Relaxed structures from a DFT study of Nb on Al's site in Al2O3 (R-3c)

They can include metastable forms and reference structures, such as a clean host or a free molecule. Learned potentials proposed many of the starting structures, and made any amorphous part.

A periodic cell (Al75NbO114, charge +1, net moment 1 μB), relaxed in DD-r2SCAN (32.2% exact exchange):
190
Lattice="4.7188 10.8976 -4.2966 7.0782 -9.5354 -4.2966 -11.797 -1.3622 -4.2966" pbc="T T T"
O -0.722 -1.475 -11.819
O 1.638 0.11 -11.812
O -0.91 1.361 -11.813
Al 0.003 -0.005 -10.981
Al 0.002 -2.726 -10.506
Al -2.337 1.365 -10.504
Al 2.357 1.363 -10.5
O -1.633 -5.344 -9.671
O -3.794 -4.094 -9.675
O 0.913 -4.088 -9.668
O -1.638 -2.838 -9.672
O 3.083 -2.832 -9.661
O 0.72 -1.256 -9.673
O 5.439 -1.251 -9.661
O -4.009 -1.245 -9.66
O -1.444 -0.006 -9.669
O 3.275 0 -9.662
O 5.443 1.249 -9.663
O -3.958 1.272 -9.661
O 0.721 1.252 -9.668
O -1.63 2.838 -9.665
O 3.083 2.833 -9.665
O -3.802 4.087 -9.66
O 0.915 4.085 -9.669
O -1.638 5.339 -9.666
Al 7.078 -1.368 -8.854
Al -4.708 -5.456 -8.833
Al 0 -5.451 -8.832
Al -2.35 -1.37 -8.829
Al 2.352 -1.359 -8.844
Al -4.718 2.74 -8.831
Al 0.003 2.724 -8.83
Al 4.724 2.728 -8.847
Al -2.363 6.801 -8.82
Al -4.72 -8.174 -8.35
Al -2.358 -4.09 -8.358
Al 2.351 -4.093 -8.363
Al -0.009 0 -8.362
Al 4.719 0.002 -8.361
Al 9.447 0.001 -8.364
Al 2.356 4.093 -8.363
Al -4.644 0.057 -8.343
Al -2.358 4.086 -8.347
Al -4.721 8.169 -8.341
O -0.915 -9.537 -7.515
O -3.083 -8.283 -7.517
O -5.444 -6.699 -7.516
O -0.726 -6.701 -7.519
O 1.442 -5.45 -7.523
O -3.277 -5.448 -7.521
O -5.445 -4.191 -7.521
O -0.727 -4.201 -7.523
O 3.987 -4.209 -7.523
O -3.083 -2.614 -7.521
O 1.631 -2.621 -7.519
O 6.364 -2.619 -7.532
O -0.914 -1.367 -7.522
O 3.814 -1.362 -7.494
O 8.538 -1.368 -7.527
O -5.569 -1.31 -7.461
O -3.054 -0.103 -7.512
O 1.625 -0.117 -7.539
O 6.353 -0.104 -7.494
O -5.44 1.479 -7.516
O -0.721 1.476 -7.52
O 3.997 1.471 -7.504
O 8.724 1.471 -7.522
O -3.272 2.726 -7.512
O 1.443 2.733 -7.523
O 6.167 2.741 -7.542
O -5.441 3.978 -7.519
O -0.723 3.979 -7.516
O 3.993 3.988 -7.524
O 8.718 3.972 -7.52
O -7.795 5.556 -7.522
O -3.082 5.558 -7.513
O 1.636 5.56 -7.522
O -5.633 6.81 -7.515
O -0.915 6.811 -7.513
O -3.082 8.063 -7.514
Al -7.076 -6.831 -6.667
Al -2.361 -6.811 -6.684
Al 2.353 -6.812 -6.686
Al 4.721 -2.77 -6.715
Al -4.694 -2.737 -6.654
Al -0.018 -2.734 -6.686
Al 9.46 -2.741 -6.686
Al -7.074 1.382 -6.661
Al -2.348 1.371 -6.672
Al 2.33 1.37 -6.707
Al 7.102 1.399 -6.705
Al -4.72 5.448 -6.684
Al 0.002 5.451 -6.684
Al 4.718 5.469 -6.686
Al -2.36 9.536 -6.681
Al 7.159 -1.375 -6.261
Al 2.361 -9.533 -6.205
Al -4.72 -5.457 -6.203
Al -0.004 -5.451 -6.211
Al 4.712 -5.471 -6.206
Al -2.355 -1.358 -6.201
Al 2.313 -1.397 -6.238
Al -9.44 2.722 -6.204
Al -4.713 2.728 -6.203
Al -0.012 2.738 -6.207
Al 4.7 2.786 -6.244
Al -2.36 6.808 -6.203
Al 2.359 6.813 -6.21
Al 7.075 6.804 -6.198
Al -7.079 -1.372 -6.119
O 3.084 -8.06 -5.372
O 0.912 -6.808 -5.38
O 5.633 -6.816 -5.367
O -1.639 -5.559 -5.374
O 3.077 -5.555 -5.372
O 7.801 -5.561 -5.368
O -8.723 -3.984 -5.357
O -3.998 -3.981 -5.369
O 0.717 -3.976 -5.376
O 5.435 -4.002 -5.363
O -6.158 -2.73 -5.356
O -1.453 -2.728 -5.373
O 3.287 -2.716 -5.357
O 5.517 -1.571 -5.407
O -8.721 -1.476 -5.36
O -3.988 -1.477 -5.358
O 0.704 -1.48 -5.375
O -6.357 0.112 -5.361
O -1.639 0.112 -5.366
O 2.948 0.118 -5.414
O -8.524 1.361 -5.368
O -3.806 1.361 -5.369
O 0.882 1.381 -5.365
O 5.695 1.511 -5.397
O -6.353 2.612 -5.369
O -1.642 2.617 -5.368
O 3.079 2.609 -5.365
O -3.997 4.199 -5.37
O 0.725 4.2 -5.371
O 5.444 4.219 -5.377
O -1.446 5.448 -5.367
O 3.274 5.452 -5.374
O 0.725 6.7 -5.376
O 5.44 6.708 -5.372
O 3.082 8.285 -5.372
O 0.911 9.536 -5.366
Nb 4.761 -0.035 -4.601
Al 4.718 -8.174 -4.535
Al -2.361 -4.089 -4.534
Al 2.338 -4.092 -4.534
Al -9.444 0.004 -4.526
Al -4.711 0.001 -4.527
Al -0.012 -0.004 -4.535
Al -2.362 4.085 -4.536
Al 2.362 4.097 -4.536
Al 4.717 8.174 -4.534
Al 2.364 -6.802 -4.067
Al -0.008 -2.723 -4.061
Al -2.361 1.362 -4.053
Al 2.288 1.394 -4.057
Al 0.004 5.44 -4.065
Al 4.722 5.45 -4.062
Al 4.708 -2.832 -4.022
Al -4.716 -2.726 -4.041
Al -7.08 1.363 -4.046
O 1.63 -5.337 -3.226
O -0.917 -4.082 -3.226
O 3.79 -4.123 -3.207
O -3.082 -2.835 -3.218
O 1.632 -2.839 -3.225
O -5.443 -1.252 -3.218
O -0.724 -1.251 -3.223
O 3.992 -1.325 -3.163
O -3.274 0 -3.218
O 1.445 -0.001 -3.222
O -5.443 1.25 -3.22
O 3.962 1.25 -3.195
O -0.725 1.253 -3.217
O -3.085 2.832 -3.22
O 1.624 2.847 -3.215
O -0.918 4.087 -3.22
O 3.807 4.082 -3.225
O 1.641 5.337 -3.225
Al -2.359 -1.362 -2.388
Al 2.33 -1.377 -2.363
Al -0.01 2.727 -2.377
Al -0.007 0.005 -1.908
O 0.91 -1.36 -1.072
O -1.639 -0.111 -1.074
O 0.722 1.472 -1.072

A periodic cell (Al75NbO114, net moment 2 μB), relaxed in DD-r2SCAN (32.2% exact exchange):
190
Lattice="4.7188 10.8976 -4.2966 7.0782 -9.5354 -4.2966 -11.797 -1.3622 -4.2966" pbc="T T T"
O -0.725 -1.475 -11.818
O 1.636 0.109 -11.809
O -0.91 1.359 -11.814
Al 0.002 -0.006 -10.981
Al -0.001 -2.727 -10.505
Al -2.335 1.371 -10.503
Al 2.357 1.362 -10.499
O -1.627 -5.344 -9.669
O -3.781 -4.108 -9.674
O 0.912 -4.087 -9.667
O -1.635 -2.838 -9.669
O 3.081 -2.831 -9.66
O 0.718 -1.257 -9.678
O 5.438 -1.252 -9.661
O -3.998 -1.25 -9.661
O -1.443 -0.006 -9.67
O 3.274 0.001 -9.661
O 5.441 1.249 -9.661
O -3.935 1.283 -9.656
O 0.718 1.254 -9.672
O -1.626 2.844 -9.667
O 3.085 2.832 -9.66
O -3.802 4.09 -9.664
O 0.917 4.087 -9.666
O -1.637 5.341 -9.664
Al -4.716 -5.459 -8.834
Al 0.002 -5.45 -8.83
Al -2.358 -1.369 -8.829
Al 2.349 -1.356 -8.838
Al 7.075 -1.374 -8.838
Al -4.714 2.732 -8.834
Al 0.002 2.726 -8.831
Al 4.728 2.728 -8.838
Al -2.363 6.808 -8.823
Al -4.718 -8.177 -8.352
Al -2.36 -4.093 -8.358
Al 2.355 -4.089 -8.359
Al -0.017 0 -8.366
Al 4.717 -0.001 -8.354
Al 9.439 -0.002 -8.359
Al -2.359 4.089 -8.352
Al 2.358 4.089 -8.359
Al -4.676 0.035 -8.348
Al -4.72 8.171 -8.343
O 6.37 -2.634 -7.556
O 1.61 -0.115 -7.556
O 6.172 2.748 -7.556
O -0.915 -9.536 -7.509
O -3.083 -8.285 -7.512
O -5.437 -6.708 -7.51
O -0.723 -6.7 -7.513
O -3.27 -5.454 -7.519
O 1.443 -5.448 -7.522
O -5.435 -4.206 -7.512
O -0.727 -4.201 -7.521
O 3.991 -4.206 -7.523
O -3.08 -2.62 -7.517
O 1.626 -2.62 -7.52
O -0.92 -1.367 -7.522
O 3.808 -1.36 -7.496
O 8.532 -1.368 -7.52
O -3.065 -0.106 -7.512
O 6.349 -0.109 -7.496
O -5.439 1.483 -7.512
O -0.73 1.478 -7.525
O 3.995 1.467 -7.496
O 8.722 1.473 -7.523
O -3.272 2.732 -7.51
O 1.439 2.731 -7.523
O -5.441 3.982 -7.519
O -0.724 3.982 -7.517
O 3.995 3.987 -7.52
O 8.722 3.978 -7.525
O -7.798 5.558 -7.521
O -3.082 5.56 -7.512
O 1.637 5.558 -7.522
O -5.636 6.811 -7.513
O -0.915 6.812 -7.512
O -3.083 8.062 -7.509
O -5.566 -1.328 -7.439
Al -7.076 -6.817 -6.677
Al -2.359 -6.812 -6.682
Al 2.352 -6.812 -6.685
Al 4.739 -2.761 -6.697
Al -4.704 -2.734 -6.662
Al -0.02 -2.731 -6.683
Al 9.451 -2.738 -6.683
Al -7.079 1.38 -6.662
Al -2.357 1.368 -6.677
Al 2.316 1.361 -6.697
Al 7.097 1.398 -6.697
Al -4.72 5.45 -6.682
Al 0.002 5.454 -6.685
Al 4.721 5.468 -6.683
Al -2.361 9.535 -6.676
Al 2.359 -9.535 -6.202
Al -4.719 -5.454 -6.206
Al 4.712 -5.476 -6.207
Al -0.003 -5.449 -6.209
Al -7.079 -1.363 -6.152
Al -2.361 -1.361 -6.202
Al 2.316 -1.397 -6.23
Al 7.127 -1.383 -6.23
Al -9.44 2.722 -6.202
Al -4.716 2.727 -6.206
Al -0.022 2.742 -6.207
Al 4.709 2.778 -6.23
Al -2.361 6.809 -6.202
Al 2.359 6.812 -6.209
Al 7.079 6.81 -6.202
O 3.085 -8.062 -5.375
O 0.91 -6.806 -5.381
O 5.634 -6.826 -5.371
O -1.637 -5.56 -5.37
O 3.074 -5.56 -5.373
O 7.801 -5.565 -5.367
O -3.997 -3.982 -5.366
O 0.718 -3.978 -5.372
O 5.437 -4.046 -5.36
O -1.457 -2.731 -5.372
O 3.274 -2.726 -5.365
O 5.543 -1.667 -5.425
O 0.691 -1.485 -5.377
O -1.644 0.112 -5.367
O 2.861 0.118 -5.425
O -3.809 1.361 -5.367
O 0.854 1.4 -5.36
O 5.748 1.548 -5.425
O -6.352 2.616 -5.366
O -1.652 2.619 -5.371
O 3.079 2.612 -5.365
O -4 4.2 -5.369
O 0.724 4.203 -5.373
O 5.445 4.228 -5.377
O -1.448 5.444 -5.375
O 3.273 5.452 -5.372
O 0.727 6.7 -5.381
O 5.44 6.712 -5.372
O 3.08 8.283 -5.37
O 0.909 9.533 -5.363
O -8.727 -3.987 -5.347
O -6.159 -2.726 -5.348
O -8.72 -1.478 -5.348
O -3.983 -1.478 -5.347
O -6.359 0.116 -5.348
O -8.528 1.376 -5.347
Nb 4.718 0 -4.624
Al 4.718 -8.177 -4.534
Al -2.363 -4.089 -4.533
Al 2.351 -4.086 -4.533
Al -9.44 0.003 -4.527
Al -4.717 -0.001 -4.527
Al -0.011 0.001 -4.537
Al -2.364 4.088 -4.534
Al 2.363 4.092 -4.533
Al 4.717 8.176 -4.533
Al 2.367 -6.799 -4.069
Al 4.726 -2.78 -4.052
Al -0.007 -2.722 -4.061
Al -2.364 1.362 -4.055
Al 2.306 1.382 -4.052
Al 0.005 5.435 -4.069
Al 4.723 5.452 -4.061
Al -4.719 -2.724 -4.046
Al -7.081 1.362 -4.046
O 1.634 -5.333 -3.226
O -0.917 -4.083 -3.224
O 3.799 -4.105 -3.216
O -3.083 -2.837 -3.216
O 1.629 -2.836 -3.221
O -5.443 -1.252 -3.212
O -0.73 -1.254 -3.222
O -3.276 0 -3.216
O 1.433 -0.003 -3.216
O -0.732 1.25 -3.214
O -5.444 1.251 -3.216
O -3.089 2.831 -3.221
O 1.622 2.848 -3.216
O -0.917 4.078 -3.228
O 3.806 4.091 -3.221
O 1.641 5.336 -3.226
O 3.991 -1.329 -3.142
O 3.93 1.293 -3.142
Al -2.362 -1.364 -2.385
Al 2.342 -1.372 -2.365
Al -0.008 2.724 -2.381
Al -0.006 0.001 -1.91
O 0.908 -1.36 -1.069
O -1.64 -0.115 -1.072
O 0.724 1.47 -1.07

A periodic cell (Al75NbO114, charge +2), relaxed in r2SCAN:
190
Lattice="4.7594 10.9914 -4.332 7.1392 -9.6175 -4.332 -11.8986 -1.3739 -4.332" pbc="T T T"
O -0.728 -1.486 -11.918
O 1.651 0.114 -11.919
O -0.921 1.372 -11.915
Al -0.004 -0.002 -11.074
Al 0.003 -2.747 -10.585
Al -2.385 1.373 -10.582
Al 2.379 1.374 -10.586
O -3.831 -4.129 -9.753
O -1.651 -2.856 -9.75
O 0.729 -1.26 -9.75
O 5.485 1.261 -9.75
O 0.923 4.12 -9.75
O -1.638 -5.369 -9.74
O 0.925 -4.118 -9.743
O 3.112 -2.859 -9.746
O -4.04 -1.266 -9.749
O 5.489 -1.264 -9.748
O -1.46 0 -9.748
O 3.301 0.001 -9.747
O -4.038 1.259 -9.744
O 0.73 1.262 -9.747
O -1.653 2.856 -9.746
O 3.107 2.858 -9.747
O -3.836 4.114 -9.741
O -1.65 5.379 -9.743
Al -4.762 -5.492 -8.901
Al 0.009 -5.481 -8.89
Al -2.383 -1.375 -8.915
Al 2.381 -1.378 -8.925
Al 7.141 -1.376 -8.915
Al -4.757 2.747 -8.902
Al -0.005 2.749 -8.925
Al 4.762 2.751 -8.925
Al -2.373 6.854 -8.89
Al -4.763 -8.241 -8.394
Al -2.38 -4.12 -8.42
Al 2.379 -4.121 -8.42
Al -4.749 0.011 -8.421
Al -0.014 -0.004 -8.433
Al 4.769 -0.009 -8.433
Al 9.517 -0.001 -8.42
Al -2.38 4.121 -8.42
Al 2.382 4.135 -8.433
Al -4.761 8.24 -8.394
O -0.925 -9.618 -7.587
O -3.107 -8.357 -7.587
O -5.49 -6.758 -7.577
O -0.732 -6.759 -7.583
O -3.303 -5.497 -7.586
O 1.457 -5.492 -7.576
O -5.493 -4.235 -7.582
O -0.732 -4.233 -7.578
O 4.028 -4.231 -7.577
O -3.111 -2.638 -7.586
O 1.645 -2.635 -7.58
O 6.413 -2.639 -7.586
O -5.68 -1.379 -7.581
O -0.925 -1.372 -7.581
O 3.836 -1.375 -7.58
O 8.599 -1.375 -7.586
O -3.113 -0.113 -7.586
O 1.647 -0.117 -7.586
O 6.41 -0.115 -7.581
O -5.486 1.491 -7.574
O -0.73 1.487 -7.58
O 4.036 1.485 -7.586
O 8.79 1.483 -7.578
O -3.299 2.749 -7.577
O 6.218 2.742 -7.58
O 1.454 2.753 -7.586
O -5.486 4.009 -7.574
O -0.726 4.014 -7.58
O 4.031 4.01 -7.58
O 8.786 4.008 -7.576
O -7.865 5.605 -7.582
O -3.106 5.606 -7.576
O 1.653 5.609 -7.581
O -5.681 6.868 -7.577
O -0.921 6.871 -7.578
O -3.108 8.134 -7.583
Al 2.379 1.374 -6.861
Al -7.139 -6.874 -6.735
Al -2.381 -6.866 -6.742
Al 2.375 -6.868 -6.735
Al -4.748 -2.765 -6.739
Al -0.013 -2.751 -6.745
Al 4.766 -2.753 -6.748
Al 9.527 -2.729 -6.739
Al -7.089 1.447 -6.682
Al -2.388 1.37 -6.748
Al 7.147 1.365 -6.745
Al -4.757 5.499 -6.735
Al 0.003 5.508 -6.745
Al 4.76 5.504 -6.748
Al -2.377 9.616 -6.742
Al 2.376 -9.615 -6.253
Al -4.761 -5.5 -6.253
Al 0 -5.492 -6.25
Al -2.399 -1.386 -6.273
Al 2.373 -1.41 -6.287
Al 7.158 -1.385 -6.273
Al -0.029 2.771 -6.287
Al 4.793 2.761 -6.287
Al -2.377 6.867 -6.25
Al 2.379 6.892 -6.273
Al 4.734 -5.484 -6.25
Al -7.094 -1.403 -6.21
Al -9.517 2.802 -6.21
Al -4.737 2.763 -6.25
Al 7.14 6.842 -6.25
O 3.102 -8.131 -5.411
O 0.919 -6.867 -5.414
O 5.666 -6.869 -5.406
O -1.651 -5.606 -5.416
O 3.101 -5.605 -5.409
O 7.863 -5.614 -5.414
O -8.784 -4.024 -5.406
O -4.028 -4.013 -5.418
O 0.729 -4.002 -5.412
O 5.485 -4.017 -5.412
O -6.212 -2.767 -5.408
O -1.457 -2.739 -5.417
O 3.303 -2.743 -5.409
O -8.781 -1.477 -5.44
O -4.041 -1.488 -5.421
O 0.734 -1.472 -5.407
O 5.511 -1.516 -5.429
O -6.414 0.119 -5.414
O -1.689 0.107 -5.429
O 3.155 0.104 -5.441
O 0.892 1.337 -5.441
O -8.609 1.378 -5.44
O -3.842 1.38 -5.412
O 5.667 1.372 -5.407
O -6.403 2.649 -5.406
O -1.648 2.632 -5.409
O 3.091 2.68 -5.442
O -4.025 4.238 -5.409
O 0.737 4.222 -5.407
O 5.482 4.232 -5.409
O -1.452 5.491 -5.412
O 3.316 5.531 -5.429
O 0.735 6.753 -5.417
O 5.495 6.759 -5.412
O 3.111 8.365 -5.421
O 0.918 9.616 -5.418
Al 4.741 -8.242 -4.558
Al -2.379 -4.119 -4.583
Al 2.377 -4.124 -4.57
Al -0.108 -0.054 -4.604
Al 4.859 -0.066 -4.604
Al -9.52 0 -4.561
Al -4.756 0 -4.569
Al -2.381 4.125 -4.57
Al 2.386 4.242 -4.604
Al 4.757 8.24 -4.569
Al 2.378 -6.87 -4.088
Al 0.004 -2.763 -4.089
Al 4.758 -2.772 -4.09
Al -4.759 -2.749 -4.088
Al -7.136 1.375 -4.062
Al -2.401 1.387 -4.09
Al -0.015 5.499 -4.089
Al 4.78 5.507 -4.09
Nb 2.379 1.374 -4.028
O -0.922 -4.118 -3.254
O -3.11 -2.857 -3.254
O -5.49 -1.261 -3.254
O 4.036 -1.241 -3.259
O -3.302 0.004 -3.25
O -0.714 1.247 -3.259
O 3.815 4.116 -3.259
O 1.649 -5.388 -3.245
O 3.834 -4.124 -3.242
O 1.654 -2.865 -3.242
O -0.735 -1.261 -3.249
O 1.458 -0.077 -3.237
O -5.488 1.264 -3.245
O 4.096 1.302 -3.237
O -3.11 2.863 -3.242
O 1.583 2.897 -3.237
O -0.929 4.122 -3.242
O 1.654 5.388 -3.249
Al 2.417 -1.454 -2.35
Al -2.401 -1.375 -2.407
Al -0.089 2.755 -2.35
Al -0.048 -0.025 -1.878
O 0.929 -1.375 -1.082
O -1.671 -0.107 -1.076
O 0.731 1.473 -1.108

A periodic cell (Al75NbO114, charge +1, net moment 1 μB), relaxed in r2SCAN:
190
Lattice="4.7594 10.9914 -4.332 7.1392 -9.6175 -4.332 -11.8986 -1.3739 -4.332" pbc="T T T"
O -0.728 -1.487 -11.916
O 1.652 0.111 -11.909
O -0.918 1.373 -11.91
Al 0.003 -0.005 -11.074
Al 0.002 -2.749 -10.59
Al -2.357 1.377 -10.588
Al 2.378 1.375 -10.584
O -1.647 -5.39 -9.75
O -3.828 -4.129 -9.755
O -1.652 -2.863 -9.751
O 0.727 -1.266 -9.753
O 0.921 -4.123 -9.747
O 3.109 -2.857 -9.74
O -4.042 -1.255 -9.741
O 5.486 -1.262 -9.74
O -1.456 -0.006 -9.748
O 3.304 0 -9.741
O -3.993 1.283 -9.741
O 0.728 1.262 -9.747
O 5.489 1.26 -9.743
O -1.644 2.862 -9.745
O 3.11 2.858 -9.744
O -3.835 4.122 -9.74
O 0.923 4.12 -9.748
O -1.652 5.385 -9.745
Al -4.749 -5.502 -8.908
Al 0 -5.498 -8.907
Al -2.37 -1.382 -8.904
Al 2.373 -1.371 -8.919
Al 7.139 -1.38 -8.929
Al 0.003 2.747 -8.905
Al -4.759 2.763 -8.906
Al 4.765 2.752 -8.922
Al -2.384 6.86 -8.895
Al -4.76 -8.244 -8.417
Al -2.379 -4.125 -8.424
Al 2.371 -4.129 -8.43
Al -0.009 0 -8.429
Al 4.76 0.002 -8.426
Al 9.528 0.001 -8.431
Al -4.686 0.055 -8.41
Al -2.378 4.121 -8.413
Al 2.377 4.128 -8.429
Al -4.761 8.239 -8.407
O -0.923 -9.619 -7.577
O -3.109 -8.355 -7.579
O -5.491 -6.756 -7.578
O -0.733 -6.759 -7.581
O -3.305 -5.494 -7.584
O 1.454 -5.497 -7.585
O -5.493 -4.226 -7.584
O -0.734 -4.237 -7.585
O 4.021 -4.246 -7.585
O -3.11 -2.636 -7.583
O 1.646 -2.644 -7.58
O 6.419 -2.641 -7.594
O -0.922 -1.379 -7.584
O 3.847 -1.375 -7.556
O 8.612 -1.38 -7.589
O -3.081 -0.104 -7.574
O 1.64 -0.118 -7.6
O 6.409 -0.104 -7.556
O -5.487 1.491 -7.578
O -0.727 1.489 -7.581
O 4.031 1.484 -7.566
O 8.8 1.484 -7.584
O -3.3 2.749 -7.574
O 1.455 2.756 -7.585
O 6.22 2.764 -7.603
O -5.488 4.012 -7.581
O -0.729 4.013 -7.578
O 4.028 4.022 -7.585
O 8.793 4.006 -7.581
O -7.862 5.604 -7.584
O -3.108 5.606 -7.575
O 1.65 5.608 -7.584
O -5.682 6.869 -7.577
O -0.923 6.87 -7.575
O -3.108 8.132 -7.576
O -5.616 -1.321 -7.521
Al 4.761 -2.795 -6.773
Al 2.35 1.382 -6.765
Al 7.164 1.411 -6.762
Al -7.137 -6.889 -6.724
Al -2.382 -6.869 -6.742
Al 2.373 -6.871 -6.743
Al -4.735 -2.761 -6.71
Al -0.018 -2.758 -6.743
Al 9.541 -2.765 -6.744
Al -7.134 1.394 -6.717
Al -2.369 1.383 -6.729
Al -4.761 5.495 -6.741
Al 0.002 5.498 -6.742
Al 4.759 5.516 -6.743
Al -2.38 9.618 -6.737
Al 2.381 -9.615 -6.254
Al -4.761 -5.505 -6.252
Al -0.004 -5.498 -6.26
Al 4.753 -5.518 -6.255
Al 2.334 -1.41 -6.286
Al 7.222 -1.385 -6.312
Al -9.522 2.745 -6.253
Al -4.753 2.751 -6.253
Al -0.012 2.761 -6.256
Al 4.739 2.809 -6.293
Al -2.381 6.866 -6.251
Al 2.38 6.872 -6.259
Al -7.141 -1.384 -6.171
Al -2.375 -1.37 -6.25
Al 7.136 6.862 -6.246
O 5.565 -1.584 -5.454
O 2.974 0.12 -5.459
O 3.11 -8.13 -5.417
O 0.92 -6.866 -5.424
O 5.681 -6.874 -5.411
O -1.653 -5.607 -5.418
O 3.103 -5.604 -5.415
O 7.868 -5.609 -5.413
O -8.799 -4.018 -5.401
O -4.033 -4.015 -5.414
O 0.723 -4.011 -5.42
O 5.481 -4.035 -5.407
O -6.211 -2.753 -5.4
O -1.465 -2.752 -5.417
O 3.316 -2.741 -5.401
O -8.796 -1.489 -5.404
O -4.022 -1.49 -5.402
O 0.711 -1.493 -5.419
O -6.412 0.112 -5.406
O -1.653 0.113 -5.41
O -8.597 1.373 -5.412
O -3.838 1.373 -5.413
O 0.89 1.393 -5.409
O 5.743 1.526 -5.439
O -6.408 2.635 -5.413
O -1.656 2.639 -5.412
O 3.105 2.632 -5.409
O -4.032 4.235 -5.414
O 0.731 4.236 -5.415
O 5.49 4.255 -5.421
O -1.459 5.495 -5.411
O 3.302 5.499 -5.418
O 0.731 6.757 -5.42
O 5.486 6.766 -5.417
O 3.109 8.356 -5.417
O 0.919 9.618 -5.411
Al 4.759 -8.244 -4.574
Al -2.381 -4.124 -4.574
Al 2.358 -4.128 -4.573
Al -9.526 0.004 -4.565
Al -4.752 0.001 -4.566
Al -0.012 -0.003 -4.574
Nb 4.804 -0.036 -4.642
Al -2.382 4.12 -4.575
Al 2.382 4.132 -4.575
Al 4.758 8.245 -4.574
Al 2.385 -6.861 -4.098
Al 4.747 -2.854 -4.052
Al -4.757 -2.749 -4.072
Al -0.008 -2.746 -4.093
Al -7.142 1.375 -4.077
Al -2.381 1.374 -4.084
Al 2.311 1.405 -4.089
Al 0.004 5.487 -4.097
Al 4.763 5.497 -4.094
O 1.644 -5.383 -3.253
O -0.925 -4.117 -3.252
O 1.646 -2.863 -3.251
O 3.839 4.117 -3.251
O 1.655 5.383 -3.252
O 3.822 -4.158 -3.233
O -3.109 -2.86 -3.245
O -5.49 -1.263 -3.244
O -0.73 -1.261 -3.25
O 4.025 -1.336 -3.187
O -3.302 0 -3.245
O 1.457 -0.001 -3.248
O -5.49 1.26 -3.246
O -0.731 1.263 -3.243
O 3.997 1.262 -3.22
O -3.112 2.857 -3.246
O 1.639 2.871 -3.242
O -0.926 4.123 -3.246
Al -2.379 -1.374 -2.41
Al 2.349 -1.388 -2.384
Al -0.01 2.751 -2.399
Al -0.007 0.005 -1.921
O 0.918 -1.371 -1.081
O -1.653 -0.112 -1.083
O 0.729 1.485 -1.081
